Relaxed surfaces of AgInS2 (I-42d)

Miller indices refer to the conventional cell with roughly a = 5.9 Å, c = 11.2 Å. A slab's termination, or an adsorbate's site, needn't be the most stable one. Unless it was free, the lattice is the bulk crystal's, which may come from another functional.

A (101) slab (6 Ag, 6 In and 12 S atoms), relaxed in r2SCAN+rVV10 with the first 10 atoms held:
24
Lattice="5.8654 0 0 -2.9327 6.3537 0 0 0 29.3051" pbc="T T F"
S 1.466 5.601 11.699
Ag 2.933 3.646 12.403
S 1.405 1.719 13.054
Ag 0 6.146 13.704
S -1.466 4.191 14.409
In 0 2.293 15.005
S 4.46 0.366 15.655
In 2.933 4.793 16.306
S 1.466 2.894 16.902
Ag 2.933 0.939 17.606
S 1.077 4.358 7.555
Ag 2.854 5.793 8.116
Ag 2.659 3.001 8.87
S 1.604 0.656 9.247
In 0.102 4.984 9.696
S -1.351 3.099 10.474
In 0.01 1.126 11.107
S -1.559 5.385 18.259
Ag 0.163 3.655 18.966
S 4.548 1.576 19.49
In 2.921 5.916 20.273
In 2.575 1.985 20.838
S 1.461 4.114 21.069
S 1.571 0.181 22.01

A (110) slab (6 Ag, 6 In and 12 S atoms), relaxed in r2SCAN+rVV10:
24
Lattice="6.9978 0 0 -2.0816 6.6811 0 0 0 24.855" pbc="T T F"
S -0.89 5.797 6.758
S 3.594 2.541 7.319
In 5.699 3.695 7.758
Ag 3.152 0.077 7.86
Ag -1.817 6.485 8.97
S 0.12 2.404 9.282
In 2.422 3.305 9.342
S 2.692 5.774 9.483
S -0.867 5.897 11.331
S 3.575 2.46 11.381
Ag -1.035 3.351 11.369
In 1.49 6.668 11.465
In -2.009 6.668 13.39
S 0.076 2.46 13.474
Ag 2.464 3.351 13.486
S 2.631 5.897 13.524
S -0.807 5.774 15.372
In 5.921 3.305 15.512
S 3.619 2.404 15.573
Ag 1.682 6.485 15.885
Ag 6.651 0.077 16.995
In 2.2 3.695 17.097
S 0.096 2.541 17.536
S 2.609 5.797 18.097

A (102) slab (12 Ag, 12 In and 24 S atoms), relaxed in r2SCAN+rVV10:
48
Lattice="5.8654 0 0 0 16.2691 0 0 0 24.6447" pbc="T T F"
S 4.358 2.072 6.745
S 4.639 6.026 7.007
S 4.191 14.094 6.995
S 4.475 10.016 7.42
Ag 5.302 16.22 7.61
In 5.521 3.84 7.744
Ag 5.563 12.342 7.93
In 5.586 7.986 8.058
Ag 3.257 1.793 8.974
Ag 3.143 5.814 9.05
In 2.998 14.197 9.067
S 1.475 16.186 9.178
S 1.516 3.873 9.321
S 1.735 7.961 9.383
In 2.974 10.167 9.372
S 1.58 12.149 9.48
S 4.51 1.896 11.227
S 4.327 14.22 11.213
In 0.058 16.095 11.192
S 4.532 5.846 11.252
In 0.146 3.843 11.407
Ag 0.092 7.991 11.353
S 4.392 9.965 11.4
Ag 5.728 12.155 11.408
In 3.079 5.92 13.238
Ag 2.795 13.877 13.236
S 1.459 16.067 13.245
Ag 3.025 1.772 13.292
S 1.6 3.917 13.393
S 1.577 7.867 13.418
S 1.394 11.813 13.431
In 2.99 9.938 13.452
S 4.513 13.883 15.165
S 4.668 1.802 15.261
S 4.448 5.89 15.324
In 0.042 15.866 15.273
S 4.408 9.846 15.466
Ag 0.211 3.949 15.595
In 0.066 11.836 15.578
Ag 0.324 7.97 15.67
In 2.654 1.778 16.587
Ag 2.631 13.691 16.715
In 2.589 5.923 16.901
Ag 2.369 9.813 17.035
S 1.542 16.016 17.225
S 1.706 3.737 17.637
S 1.259 11.939 17.65
S 1.425 7.691 17.899

A (211) slab (8 Ag, 8 In and 16 S atoms), relaxed in r2SCAN+rVV10 with the first 14 atoms held:
32
Lattice="6.9978 0 0 -0.3765 10.8459 0 0 0 25.5242" pbc="T T F"
S 5.7 3.05 10.66
In 6.621 9.26 11.032
S 4.283 9.983 11.378
Ag 5.581 5.38 11.671
S 3.191 6.168 12.043
Ag 4.54 1.501 12.31
S 2.15 2.321 12.602
In 3.122 8.467 12.948
S 0.784 9.223 13.215
In 2.082 4.587 13.587
S 6.741 5.31 13.933
Ag 1.041 0.708 14.226
S 5.649 1.495 14.598
Ag 6.621 7.674 14.864
S 4.444 1.044 7.074
Ag 6.475 0.379 8.069
In 4.204 2.751 8.744
S 2.124 3.975 8.868
Ag 3.471 10.611 9.141
S 1.277 0.013 9.551
S 6.319 7.147 9.879
In 1.059 2.361 10.384
Ag 1.386 6.057 10.353
In 5.227 3.799 15.033
S 4.272 8.596 15.097
S 3.12 4.597 15.831
Ag 2.594 7.143 16.155
In 3.998 10.825 16.247
S 2.095 0.771 16.546
S 0.498 7.432 17.284
In 0.275 9.789 17.317
S 5.306 10.803 18.259
